Relaxed point defects in Ca3Ti2O7 (Cmc21)

Each is one defect in a periodic cell, named by the atoms that it adds and removes. Nearby atoms may have rearranged, and its site needn't be the most stable one. Unless it was free, the lattice is the bulk crystal's, which may come from another functional.

As in place of one Ti atom (AsCa24O56Ti15, atomic moments summing to 0.9 μB), loosely relaxed in HSE06:
96
Lattice="0 0 10.9018 9.6924 2.7029 5.4509 0 10.8114 5.4509" pbc="T T T"
Ca 0.002 4.087 2.733
O 3.723 1.079 2.853
As 1.886 1.375 2.931
O 0.091 1.74 3.029
O 1.635 5.188 4.072
O 2.153 2.429 4.417
Ca 0.015 1.319 5.44
O 5.87 1.676 5.541
O 3.813 4.355 5.519
Ti 1.911 4.062 5.682
Ti 1.952 9.454 5.679
Ca 3.626 1.322 5.847
Ca 6.051 3.984 5.823
Ca 3.63 6.681 5.871
O 8.049 2.919 6.797
O 1.639 5.571 6.791
O 1.632 11.148 6.898
O 2.165 2.899 7.178
O 7.532 5.608 7.227
O 2.204 8.249 7.26
Ca 0.002 9.476 8.197
O 5.876 3.695 8.275
O 3.835 6.355 8.304
O 5.862 9.169 8.278
Ti 1.919 1.332 8.404
Ti 7.715 4.035 8.395
Ti 1.958 6.801 8.401
Ti 7.78 9.468 8.406
O 0.004 7.104 8.468
Ca 3.617 4.065 8.592
Ca 6.054 6.833 8.569
Ca 3.615 9.548 8.566
O 8.048 2.5 9.51
O 8.046 7.914 9.524
O 1.636 10.694 9.454
O 1.638 5.169 9.562
O 2.15 2.501 9.937
O 7.537 5.187 9.927
O 2.183 7.911 9.946
O 7.542 10.601 9.952
Ca 0.005 1.317 10.896
Ca 0.002 6.743 10.912
Ca 9.69 9.443 10.912
O 5.877 1.687 11.004
O 5.864 7.085 10.978
O 3.826 9.833 10.959
Ti 1.888 4.066 11.098
O 3.81 4.324 11.051
Ti 7.756 6.747 11.125
O 0.016 9.104 11.149
Ti 7.778 12.153 11.135
O 9.682 6.371 11.175
Ti 1.963 9.451 11.159
O 9.689 11.798 11.219
Ca 3.622 1.342 11.31
Ca 6.06 4.003 11.322
Ca 3.629 6.659 11.294
Ca 6.053 9.408 11.301
O 8.062 2.911 12.239
O 1.628 5.582 12.249
O 8.046 8.303 12.249
O 1.645 11.011 12.241
O 2.197 8.331 12.644
O 2.132 2.854 12.742
O 7.5 5.612 12.659
O 7.527 11.016 12.676
Ca 9.691 6.794 13.625
Ca 0.001 9.487 13.623
O 5.874 3.69 13.727
O 3.835 6.391 13.695
O 5.864 9.126 13.73
O 3.821 11.84 13.727
Ti 7.769 4.055 13.852
O 9.675 4.451 13.894
Ti 1.958 6.749 13.881
O 0.004 7.141 13.903
Ti 7.764 9.459 13.859
Ca 3.631 4.078 14.014
Ca 6.052 6.804 14.037
Ca 6.052 12.176 14.046
Ca 3.629 9.519 14.075
O 8.054 2.496 14.973
O 8.039 7.897 14.984
O 1.616 10.656 14.953
O 7.512 5.197 15.389
O 2.206 7.87 15.358
O 7.533 10.599 15.395
O 5.861 7.083 16.473
O 3.85 9.844 16.486
Ti 7.754 6.747 16.585
Ti 7.767 12.167 16.585
O 9.677 6.355 16.651
Ca 6.062 9.415 16.764
O 8.044 8.311 17.705
O 7.546 11.04 18.124
Ca 6.04 12.203 19.501

As in place of one Ti atom (AsCa24O56Ti15, charge -1), loosely relaxed in HSE06:
96
Lattice="0 0 10.9018 9.6924 2.7029 5.4509 0 10.8114 5.4509" pbc="T T T"
As 2.133 1.523 2.933
O 1.658 5.173 4.079
O 2.415 2.542 4.494
Ca 0.027 1.302 5.4
Ca 0.008 6.714 5.445
O 5.877 1.703 5.547
O 3.85 4.494 5.618
O 0.012 3.651 5.71
Ti 1.955 4.085 5.682
Ti 1.931 9.47 5.669
Ca 3.683 1.28 5.941
Ca 6.06 4.016 5.904
Ca 3.658 6.777 5.888
O 1.626 10.996 6.585
O 8.082 2.913 6.807
O 1.632 5.606 6.811
O 2.176 2.898 7.2
O 7.392 5.633 7.184
O 2.158 8.335 7.238
Ca 0.002 4.072 8.146
Ca 0.016 9.514 8.129
Ca 9.677 6.916 8.166
O 3.884 11.8 8.241
O 5.818 3.685 8.263
O 3.816 6.457 8.271
O 5.843 9.091 8.27
Ti 1.923 1.335 8.4
Ti 7.786 4.097 8.414
Ti 1.928 6.778 8.429
Ti 7.717 9.472 8.409
O 0.006 1.733 8.469
Ca 3.636 4.128 8.531
O 0.01 7.175 8.472
O 9.467 4.684 8.56
Ca 6.026 6.789 8.645
Ca 3.618 9.486 8.623
O 8.079 2.511 9.548
O 1.605 5.174 9.506
O 8.016 7.907 9.541
O 1.571 10.38 9.589
O 2.157 2.474 9.946
O 7.498 10.611 9.932
O 7.365 5.226 9.986
O 2.174 7.815 9.999
O 3.826 4.455 10.903
Ca 0.009 6.717 10.913
O 5.869 1.664 10.994
O 3.836 9.772 11.041
Ti 1.955 4.077 11.101
Ti 7.754 6.729 11.124
O 5.87 7.152 11.079
Ti 1.912 9.473 11.112
O 9.674 11.745 11.145
Ti 7.779 12.17 11.138
Ca 3.646 1.25 11.218
O 0.015 3.658 11.256
Ca 6.018 3.959 11.304
Ca 6.078 9.426 11.338
Ca 3.656 6.733 11.359
O 1.659 5.59 12.245
O 1.645 11.032 12.232
O 8.053 2.914 12.251
O 8.084 8.32 12.265
O 2.406 2.958 12.672
O 7.553 5.631 12.689
O 2.155 8.285 12.719
O 7.534 11.037 12.667
O 5.881 3.73 13.716
O 3.853 6.448 13.734
O 5.896 9.144 13.731
Ti 7.773 4.067 13.845
O 3.837 11.813 13.755
Ti 1.936 6.795 13.863
Ti 7.795 9.461 13.857
Ca 6.084 6.843 14.014
Ca 3.65 9.489 14.013
Ca 6.077 12.234 14.045
Ca 3.704 4.207 14.114
O 1.657 10.558 14.888
O 8.058 2.51 14.976
O 8.093 7.917 14.974
O 7.533 5.198 15.396
O 2.143 7.838 15.403
O 7.547 10.61 15.4
Ca 9.683 4.055 16.324
O 5.879 7.151 16.377
O 3.838 9.742 16.396
Ti 7.739 6.75 16.593
Ti 7.794 12.154 16.579
Ca 6.065 9.434 16.747
O 9.664 11.731 16.745
O 8.042 8.315 17.701
O 7.487 11.016 18.138
Ca 9.689 12.142 19.107
O 9.673 9.778 19.369
Ca 6.083 12.244 19.497

Al in place of one Ca atom (AlCa23O56Ti16, charge +1), loosely relaxed in r2SCAN:
96
Lattice="0 0 10.9018 9.6924 2.7029 5.4509 0 10.8114 5.4509" pbc="T T T"
Ca 0.025 4.075 2.715
Ti 1.976 1.354 2.887
O 1.641 5.234 4.126
O 2.041 2.499 4.555
O 5.873 1.655 5.648
O 3.827 4.33 5.556
Ti 1.92 9.482 5.644
Ca 3.614 1.312 5.744
Ti 1.903 4.004 5.673
O 0.045 9.081 5.711
Ca 3.624 6.634 5.834
Ca 6.06 3.995 5.868
O 8.061 2.877 6.831
O 1.626 5.613 6.822
O 1.61 10.967 6.908
O 7.562 5.634 7.216
O 2.29 8.313 7.151
O 2.195 2.901 7.298
Ca 0.012 9.502 8.161
O 5.872 3.767 8.253
O 3.839 6.401 8.282
O 5.839 9.124 8.271
Ti 1.81 1.34 8.358
Ti 7.793 4.098 8.387
Ti 1.949 6.72 8.371
Ti 7.748 9.437 8.377
O 0.026 1.799 8.544
O 9.672 4.421 8.478
O 0.032 7.145 8.48
Ca 3.668 4.1 8.594
Ca 6.049 6.795 8.575
Ca 3.618 9.511 8.605
O 3.797 11.841 8.65
O 1.673 5.146 9.527
O 8.047 7.907 9.525
O 8.006 2.502 9.563
O 1.578 10.588 9.598
O 2.17 7.911 9.939
O 7.524 10.631 9.905
O 7.513 5.196 9.961
O 2.476 2.264 10.153
Al 3.901 1.12 10.326
O 5.505 1.675 10.803
Ca 9.682 4.031 10.857
Ca 0.045 6.655 10.877
Ca 9.673 9.412 10.911
Ca 0.023 1.306 10.952
O 3.831 4.47 11.026
O 5.86 7.124 11.01
O 0.042 3.647 11.132
Ti 7.733 6.736 11.13
Ti 1.949 9.436 11.083
O 3.82 9.775 11.093
Ti 7.773 12.159 11.09
Ca 6.011 3.905 11.233
Ti 2.005 4.002 11.168
O 9.673 6.382 11.243
Ca 3.641 6.726 11.315
Ca 6.084 9.422 11.286
O 7.999 2.887 12.258
O 1.648 5.578 12.28
O 8.059 8.306 12.265
O 1.648 11.029 12.295
O 7.613 10.986 12.629
O 7.512 5.604 12.685
O 2.095 8.29 12.651
O 2.121 2.957 12.781
Ca 9.674 6.83 13.627
O 5.846 3.697 13.74
O 3.833 6.441 13.728
O 5.872 9.133 13.709
Ti 7.688 4.062 13.846
Ti 7.768 9.463 13.829
Ti 1.921 6.763 13.853
Ca 3.622 9.472 13.914
O 3.909 11.777 13.944
Ca 6.156 12.267 13.869
Ca 3.636 4.122 14.049
Ca 6.056 6.829 14.034
O 8.049 2.516 14.993
O 8.07 7.919 14.984
O 1.546 10.6 14.963
O 7.491 5.209 15.394
O 2.289 7.973 15.374
O 7.492 10.632 15.368
O 3.807 10.226 16.316
O 5.858 7.13 16.466
Ti 7.849 12.108 16.541
Ti 7.771 6.765 16.557
Ca 6.011 9.477 16.733
O 9.643 11.743 16.668
O 8.082 8.325 17.696
O 7.419 11.019 18.074
Ca 9.655 12.154 19.104
O 9.687 9.846 19.398
Ca 6.024 12.195 19.481

Al in place of one Ca atom (AlCa23O56Ti16, charge +1), loosely relaxed in HSE06:
96
Lattice="0 0 10.9018 9.6924 2.7029 5.4509 0 10.8114 5.4509" pbc="T T T"
Ca 0.024 4.072 2.73
Ti 1.979 1.35 2.89
O 1.649 5.244 4.129
O 2.038 2.509 4.554
O 5.881 1.654 5.639
O 3.816 4.333 5.554
Ca 3.612 1.312 5.735
Ti 1.903 4.007 5.676
O 0.046 9.092 5.715
Ti 1.91 9.487 5.651
Ca 3.621 6.645 5.83
Ca 6.058 3.995 5.868
O 8.053 2.875 6.83
O 1.639 5.612 6.827
O 1.608 10.964 6.914
O 2.287 8.318 7.146
O 7.56 5.629 7.209
O 2.19 2.891 7.287
O 5.877 3.771 8.246
Ca 0.015 9.5 8.172
O 3.83 6.405 8.28
O 5.856 9.127 8.269
Ti 1.797 1.334 8.354
Ti 7.787 4.098 8.395
Ti 1.954 6.718 8.377
Ti 7.751 9.434 8.386
O 0.028 1.789 8.536
O 9.664 4.413 8.478
O 0.035 7.136 8.477
Ca 3.659 4.101 8.588
Ca 6.052 6.801 8.568
Ca 3.622 9.516 8.592
O 3.784 11.847 8.644
O 1.68 5.157 9.531
O 8.036 7.914 9.529
O 8.002 2.504 9.566
O 1.591 10.586 9.607
O 2.179 7.916 9.935
O 7.527 10.634 9.903
O 7.511 5.201 9.954
O 2.457 2.275 10.132
Al 3.883 1.117 10.319
O 5.501 1.673 10.786
Ca 9.682 4.041 10.863
Ca 0.051 6.653 10.886
Ca 9.677 9.414 10.926
Ca 0.019 1.316 10.962
O 3.817 4.457 11.031
O 5.871 7.115 11.009
O 0.04 3.66 11.136
Ti 7.73 6.732 11.138
Ti 1.963 9.436 11.088
O 3.816 9.772 11.085
Ti 7.768 12.162 11.097
Ca 6.011 3.887 11.227
Ti 2.005 4.005 11.181
O 9.676 6.392 11.238
Ca 3.642 6.716 11.315
Ca 6.088 9.414 11.288
O 7.992 2.877 12.258
O 1.655 5.574 12.286
O 8.052 8.3 12.266
O 1.66 11.025 12.3
O 2.1 8.286 12.646
O 7.614 10.982 12.623
O 7.51 5.598 12.68
O 2.114 2.956 12.782
Ca 9.677 6.827 13.64
O 5.851 3.7 13.742
O 3.822 6.443 13.727
O 5.89 9.132 13.705
Ti 7.677 4.06 13.85
Ti 7.771 9.461 13.834
Ti 1.925 6.764 13.859
Ca 3.625 9.465 13.918
O 3.896 11.772 13.934
Ca 6.159 12.268 13.872
Ca 6.056 6.833 14.034
Ca 3.631 4.127 14.051
O 8.034 2.519 14.995
O 8.063 7.925 14.988
O 1.547 10.604 14.964
O 7.487 5.212 15.385
O 2.281 7.981 15.371
O 7.508 10.639 15.364
O 3.804 10.206 16.311
O 5.872 7.133 16.462
Ti 7.872 12.105 16.542
Ti 7.768 6.765 16.564
Ca 6.025 9.481 16.731
O 9.645 11.753 16.664
O 8.077 8.32 17.701
O 7.432 11.018 18.063
Ca 9.655 12.148 19.121
O 9.69 9.841 19.397
Ca 6.026 12.19 19.467

Al in place of one Ca atom (AlCa23O56Ti16, atomic moments summing to 0.9 μB), loosely relaxed in HSE06:
96
Lattice="0 0 10.9018 9.6924 2.7029 5.4509 0 10.8114 5.4509" pbc="T T T"
Ca 0.043 4.079 2.725
Ti 1.971 1.35 2.885
O 1.645 5.229 4.126
O 2.035 2.51 4.569
Ca 0 1.342 5.41
O 3.826 4.333 5.544
O 5.883 1.656 5.638
Ti 1.933 9.493 5.647
Ca 3.612 1.322 5.743
Ti 1.908 4.009 5.679
O 0.023 9.066 5.709
Ca 3.622 6.634 5.843
Ca 6.061 3.986 5.873
O 8.066 2.878 6.825
O 1.632 5.601 6.829
O 1.599 11 6.95
O 7.538 5.627 7.21
O 2.3 8.272 7.202
O 2.198 2.905 7.282
O 5.876 3.751 8.241
Ca 0.006 4.146 8.181
Ca 0.036 9.498 8.158
O 3.846 6.371 8.302
O 5.847 9.13 8.261
Ti 1.785 1.321 8.353
Ti 7.788 4.099 8.394
Ti 1.981 6.764 8.361
Ti 7.76 9.433 8.383
O 0.01 1.815 8.514
O 9.648 4.433 8.495
O 0.023 7.126 8.486
Ca 3.655 4.09 8.598
Ca 6.048 6.807 8.571
Ca 3.618 9.537 8.601
O 3.791 11.862 8.646
O 1.673 5.132 9.547
O 8.035 7.913 9.519
O 8.007 2.501 9.561
O 1.584 10.588 9.61
O 2.184 7.911 9.943
O 7.516 10.632 9.899
O 7.488 5.201 9.954
O 2.464 2.28 10.133
Al 3.883 1.128 10.31
O 5.491 1.694 10.774
Ca 0.067 6.641 10.878
Ca 9.684 9.399 10.915
Ca 0.056 1.302 10.952
O 3.829 4.456 11.043
O 5.866 7.137 10.999
O 0.012 3.644 11.143
Ti 7.726 6.73 11.141
Ti 1.971 9.44 11.093
O 3.825 9.786 11.077
Ti 7.792 12.154 11.1
Ca 6.011 3.886 11.239
Ti 2.011 4.031 11.173
O 9.659 6.392 11.237
Ca 3.641 6.714 11.316
Ca 6.086 9.425 11.299
O 8 2.882 12.25
O 1.647 5.57 12.268
O 8.048 8.305 12.263
O 1.654 11.031 12.281
O 2.115 8.288 12.64
O 7.601 10.982 12.63
O 7.482 5.599 12.672
O 2.1 2.969 12.784
O 5.856 3.681 13.734
O 3.838 6.411 13.707
O 5.88 9.129 13.71
Ti 7.683 4.06 13.85
Ti 7.777 9.462 13.836
Ti 1.954 6.775 13.878
Ca 3.614 9.474 13.929
O 3.902 11.777 13.925
Ca 6.159 12.265 13.878
Ca 3.631 4.106 14.046
Ca 6.052 6.834 14.044
O 1.528 10.643 14.926
O 8.04 2.518 14.988
O 8.058 7.918 14.984
O 2.302 7.936 15.334
O 7.469 5.209 15.379
O 7.493 10.635 15.368
O 3.825 10.223 16.305
O 5.86 7.135 16.459
Ti 7.881 12.102 16.542
Ti 7.777 6.755 16.566
Ca 6.022 9.474 16.738
O 9.645 11.738 16.667
O 8.07 8.321 17.693
O 7.424 11.026 18.065
Ca 9.661 12.14 19.122
O 9.681 9.836 19.388
Ca 6.027 12.183 19.489

La in place of one Ca atom (Ca53LaO126Ti36, charge +1), relaxed in r2SCAN:
216
Lattice="9.6924 8.1086 5.4509 -9.6924 8.1086 5.4509 0 0 16.3528" pbc="T T T"
O 0.001 1.711 2.918
Ca -3.634 4.103 3.131
Ca 3.635 4.102 3.132
O -1.633 5.196 4.071
O 1.634 5.197 4.071
O -2.148 2.49 4.494
O 2.149 2.491 4.494
Ca 0 1.319 5.444
Ca 0 6.736 5.445
O -3.827 4.379 5.545
O 3.828 4.379 5.546
O -5.844 7.086 5.534
O 5.845 7.085 5.534
O 0.001 3.666 5.733
Ti -1.922 4.061 5.682
Ti 1.923 4.059 5.682
Ti -7.728 6.711 5.676
Ti 7.73 6.712 5.675
Ca -3.628 6.702 5.855
Ca 3.628 6.701 5.854
O -1.63 5.614 6.796
O 1.631 5.615 6.796
O -7.991 8.287 6.823
O 7.992 8.287 6.822
O -2.165 2.914 7.22
O 2.165 2.915 7.22
O -2.165 8.321 7.22
O 2.166 8.321 7.22
Ca 0 4.078 8.173
Ca 0 9.478 8.175
O -3.831 6.418 8.274
O 3.831 6.417 8.274
O -5.845 9.133 8.294
O 5.847 9.133 8.294
O -3.827 11.832 8.278
O 3.828 11.832 8.278
Ti -1.928 6.766 8.4
Ti 1.929 6.763 8.4
Ti -7.734 9.463 8.428
Ti 7.734 9.465 8.428
Ti -1.92 12.158 8.39
Ti 1.921 12.156 8.39
O 0 1.737 8.459
O 0 7.137 8.459
O 0.001 12.556 8.474
Ca -3.636 4.098 8.585
Ca 3.637 4.097 8.586
Ca -6.058 6.801 8.589
Ca 6.058 6.801 8.588
Ca -3.624 9.51 8.591
Ca 3.625 9.509 8.591
O -1.632 5.198 9.522
O 1.633 5.199 9.522
O -8.06 7.909 9.529
O 8.062 7.908 9.529
O -1.629 10.605 9.524
O 1.631 10.606 9.524
O -2.158 2.498 9.946
O 2.158 2.498 9.945
O -2.161 7.898 9.946
O 2.162 7.898 9.945
O -2.161 13.298 9.953
O 2.163 13.299 9.953
Ca 0 1.33 10.889
Ca 0 6.734 10.896
Ca 0.001 12.152 10.905
O -3.831 4.39 11.008
O 3.832 4.39 11.007
O -5.863 7.098 11
O 5.864 7.097 11
O -3.828 9.789 11.005
O 3.829 9.788 11.004
Ti -1.924 4.062 11.115
Ti 1.924 4.06 11.115
Ti -7.761 6.749 11.132
Ti 7.763 6.752 11.131
Ti -1.921 9.458 11.126
Ti 1.922 9.456 11.127
O 0 3.673 11.193
O 0.001 9.073 11.188
O 0.001 14.538 11.205
Ca -3.637 6.716 11.308
Ca 3.638 6.715 11.307
Ca -6.056 9.417 11.316
Ca 6.057 9.417 11.317
Ca -3.64 12.098 11.31
Ca 3.641 12.097 11.309
O -1.635 5.615 12.248
O 1.636 5.615 12.248
O -1.63 11.018 12.248
O 1.631 11.019 12.248
O -8.059 8.318 12.251
O 8.06 8.317 12.251
O -2.166 2.916 12.672
O 2.167 2.916 12.671
O -2.158 8.321 12.673
O 2.159 8.322 12.673
O -2.177 13.709 12.668
O 2.179 13.709 12.668
Ca 0 4.095 13.615
Ca 0.001 9.478 13.623
O -3.833 6.433 13.725
O 3.834 6.432 13.725
O -5.864 9.126 13.737
O 5.865 9.126 13.737
O -3.83 11.817 13.731
O 3.832 11.816 13.731
Ca 0.001 14.871 13.651
Ti -1.929 6.769 13.848
Ti 1.929 6.767 13.847
Ti -7.769 9.463 13.849
Ti 7.769 9.466 13.849
O 0 1.748 13.944
O 0 7.132 13.916
Ti 1.93 12.148 13.856
Ti -1.928 12.151 13.856
O 0.001 12.542 13.908
Ca -3.641 4.118 14.014
Ca 3.642 4.117 14.015
Ca -6.06 6.805 14.038
Ca 6.061 6.805 14.037
Ca -3.636 9.499 14.037
Ca 3.637 9.497 14.038
O -1.643 5.195 14.968
O 1.644 5.196 14.968
O -8.062 7.906 14.98
O 8.063 7.906 14.981
O -1.629 10.599 14.977
O 1.631 10.6 14.977
O -2.175 2.493 15.406
O 2.177 2.494 15.405
O -2.159 7.897 15.4
O 2.16 7.897 15.4
O -2.162 13.306 15.393
O 2.164 13.307 15.393
Ca 0 6.73 16.348
La 0.004 1.331 16.429
O -3.845 4.416 16.449
O 3.846 4.416 16.449
Ca 0.001 12.142 16.351
O -5.867 7.099 16.46
O 5.868 7.099 16.461
O -3.828 9.79 16.455
O 3.829 9.79 16.455
O 0.001 3.709 16.629
Ti -1.968 4.09 16.569
Ti 1.969 4.088 16.57
Ti -7.768 6.749 16.573
Ti 7.769 6.752 16.572
O 0.001 9.073 16.645
Ti -1.922 9.456 16.579
Ti 1.924 9.454 16.58
O 0.001 14.488 16.63
Ca -6.056 9.417 16.734
Ca 6.056 9.418 16.736
Ca -3.644 6.742 16.77
Ca 3.645 6.742 16.769
Ca -3.632 12.114 16.757
Ca 3.633 12.113 16.757
O -1.645 5.618 17.699
O 1.646 5.619 17.699
O -8.063 8.324 17.709
O 8.063 8.324 17.709
O -1.632 11.02 17.7
O 1.632 11.021 17.701
O -2.159 2.898 18.099
O 2.162 2.899 18.1
O -2.165 8.321 18.128
O 2.166 8.321 18.128
O -2.163 13.726 18.123
O 2.164 13.726 18.123
Ca 0 4.087 19.073
Ca 0 9.481 19.077
Ca 0 14.896 19.073
O -3.831 6.421 19.182
O 3.832 6.42 19.182
O -5.855 9.123 19.171
O 5.856 9.123 19.172
O -3.827 11.832 19.179
O 3.828 11.831 19.179
Ti -1.93 6.767 19.308
Ti 1.93 6.764 19.307
Ti -7.739 9.471 19.272
Ti 7.74 9.474 19.272
Ti -1.923 12.166 19.299
Ti 1.923 12.163 19.299
O 0 7.133 19.36
O 0 12.552 19.362
Ca -6.053 6.801 19.476
Ca 6.055 6.802 19.476
Ca -3.63 9.515 19.486
Ca 3.631 9.514 19.486
O -8.059 7.919 20.444
O 8.06 7.919 20.446
O -1.628 10.607 20.427
O 1.629 10.608 20.427
O 2.16 13.308 20.85
O -2.162 7.899 20.851
O 2.162 7.9 20.85
O -2.159 13.308 20.85
Ca 0 12.143 21.794
O -3.825 9.805 21.902
O 3.826 9.805 21.901
Ti -1.924 9.458 22.026
Ti 1.924 9.456 22.027
O 0 9.077 22.09
O 0.001 14.49 22.095
Ca -6.037 9.404 22.213
Ca 6.036 9.404 22.212
Ca -3.626 12.121 22.209
Ca 3.626 12.119 22.209
O -1.626 11.023 23.153
O 1.627 11.023 23.153
O -2.158 13.729 23.577
O 2.159 13.729 23.577
Ca 0 14.898 24.525

La in place of one Ca atom (Ca23LaO56Ti16, charge +1), loosely relaxed in HSE06:
96
Lattice="0 0 10.9018 9.6924 2.7029 5.4509 0 10.8114 5.4509" pbc="T T T"
O 0 1.696 2.908
Ti 1.957 1.354 2.972
O 1.638 5.202 4.075
O 2.138 2.495 4.482
Ca 0 1.322 5.444
O 5.859 1.668 5.53
O 3.815 4.378 5.541
Ca 0 6.759 5.463
O 0.001 3.671 5.738
Ti 1.917 4.062 5.673
Ti 1.962 9.422 5.673
Ca 3.629 1.295 5.824
Ca 6.04 3.988 5.848
Ca 3.63 6.691 5.847
O 7.988 2.881 6.824
O 1.638 5.604 6.799
O 1.699 10.993 6.823
O 2.159 2.907 7.215
O 7.533 5.601 7.2
O 2.168 8.306 7.212
Ca 9.69 6.782 8.185
Ca 0 9.461 8.212
O 5.856 3.734 8.301
O 3.821 6.422 8.269
O 5.871 9.137 8.282
O 3.836 11.841 8.297
Ti 1.952 1.36 8.368
Ti 7.732 4.061 8.422
Ti 1.933 6.754 8.402
Ti 7.763 9.459 8.396
O 0 1.738 8.496
Ca 3.624 4.109 8.562
Ca 6.056 6.815 8.579
Ca 3.631 9.509 8.582
O 8.056 2.513 9.541
O 1.652 5.202 9.526
O 8.053 7.904 9.526
O 1.64 10.621 9.544
O 7.555 5.196 9.935
O 2.157 7.904 9.94
O 2.165 2.495 9.955
O 7.54 10.601 9.952
Ca 0 6.726 10.902
O 5.875 1.687 11
O 3.828 4.408 10.999
O 5.879 7.073 10.996
O 3.816 9.786 11.007
Ti 1.964 4.077 11.122
Ti 7.774 6.771 11.124
Ti 1.926 9.445 11.131
Ti 7.733 12.123 11.128
O 0 3.702 11.185
O -0.001 9.085 11.184
O 9.691 11.849 11.209
Ca 3.65 1.293 11.303
Ca 6.061 4.011 11.283
Ca 3.643 6.733 11.31
Ca 6.051 9.391 11.296
O 8.057 8.308 12.248
O 8.056 2.909 12.264
O 1.65 5.614 12.255
O 1.635 11.018 12.265
O 2.156 2.897 12.645
O 7.53 5.612 12.67
O 2.153 8.321 12.675
O 7.523 11.004 12.663
Ca 9.691 6.792 13.629
Ca 0.001 9.485 13.635
O 5.867 3.728 13.72
O 3.817 6.433 13.734
O 5.869 9.12 13.715
O 3.825 11.833 13.718
Ti 7.743 4.066 13.822
Ti 1.924 6.756 13.844
Ti 7.755 9.457 13.853
O 9.69 9.825 13.914
Ca 3.627 4.111 14.023
Ca 6.05 6.81 14.016
Ca 3.637 9.509 14.015
Ca 6.066 12.215 14.024
O 8.056 2.517 15.004
O 8.036 7.902 14.979
O 1.633 10.634 15.002
O 7.525 5.196 15.406
O 2.149 7.898 15.405
O 7.529 10.608 15.389
La 9.686 4.028 16.418
O 3.832 9.788 16.43
O 5.862 7.102 16.455
Ti 7.726 6.778 16.574
Ti 7.763 12.156 16.579
Ca 6.055 9.43 16.757
O 8.039 8.315 17.704
O 7.534 11.02 18.121
O 9.69 9.833 19.369
Ca 6.066 12.221 19.467

La in place of one Ca atom (Ca23LaO56Ti16, atomic moments summing to 0.9 μB), relaxed in HSE06:
96
Lattice="0 0 10.9018 9.6924 2.7029 5.4509 0 10.8114 5.4509" pbc="T T T"
Ca 0.013 4.081 2.731
Ti 1.969 1.357 2.97
O 1.628 5.206 4.054
O 2.16 2.493 4.478
Ca 0.007 1.327 5.43
O 5.848 1.681 5.532
O 3.828 4.416 5.511
Ca 0.017 6.748 5.453
Ti 1.949 9.428 5.647
Ti 1.945 4.058 5.692
Ca 3.619 1.291 5.871
Ca 6.036 3.993 5.851
Ca 3.628 6.712 5.855
O 7.989 2.887 6.816
O 1.633 5.623 6.79
O 1.694 10.988 6.829
O 2.198 2.95 7.172
O 7.523 5.609 7.203
O 2.165 8.304 7.227
Ca 0.012 4.107 8.166
Ca 0.016 9.458 8.208
O 5.854 3.735 8.295
O 3.827 6.415 8.268
O 5.866 9.124 8.279
O 3.84 11.827 8.271
Ti 1.955 1.358 8.373
Ti 7.74 4.061 8.424
O 9.688 4.411 8.373
Ti 1.94 6.767 8.402
Ti 7.768 9.463 8.396
Ca 3.624 4.108 8.587
Ca 6.053 6.809 8.585
Ca 3.625 9.506 8.582
O 8.056 2.509 9.532
O 1.642 5.21 9.524
O 8.051 7.903 9.518
O 1.637 10.615 9.527
O 7.547 5.193 9.938
O 2.156 7.895 9.933
O 7.518 10.602 9.947
O 2.191 2.544 9.989
Ca 0.017 6.716 10.893
La 0.015 1.327 10.963
O 5.871 1.7 11.002
O 3.842 4.438 11.024
O 5.876 7.083 10.986
O 3.821 9.779 11.001
Ti 1.98 4.06 11.116
Ti 7.782 6.774 11.126
Ti 1.921 9.473 11.135
Ti 7.731 12.119 11.132
O 9.688 6.374 11.182
O 9.671 11.819 11.231
Ca 3.656 1.28 11.291
Ca 6.058 4.016 11.296
Ca 3.634 6.746 11.313
Ca 6.048 9.395 11.299
O 8.057 8.312 12.239
O 1.61 10.98 12.221
O 8.061 2.912 12.254
O 1.64 5.628 12.257
O 2.162 2.905 12.662
O 7.518 5.617 12.666
O 2.154 8.318 12.674
O 7.495 11.007 12.665
Ca 0.014 9.487 13.616
O 5.867 3.725 13.719
O 3.819 6.44 13.729
O 5.863 9.097 13.706
O 3.859 11.804 13.744
Ti 7.755 4.068 13.819
Ti 1.923 6.746 13.839
O 9.675 4.462 13.935
Ti 7.75 9.458 13.858
O 9.672 9.824 13.913
Ca 3.628 4.121 14.021
Ca 6.048 6.801 14.028
Ca 3.636 9.502 14.021
Ca 6.059 12.222 14.038
O 8.064 2.515 14.994
O 8.04 7.899 14.97
O 1.61 10.571 15.039
O 7.517 5.195 15.409
O 2.146 7.876 15.411
O 7.499 10.606 15.385
O 3.835 9.774 16.44
O 5.861 7.108 16.453
O 9.685 6.412 16.643
Ti 7.729 6.777 16.578
O 9.671 11.764 16.616
Ti 7.767 12.15 16.579
Ca 6.052 9.422 16.771
O 8.041 8.324 17.697
O 7.513 11.026 18.12
O 9.674 9.851 19.369
Ca 6.057 12.225 19.481
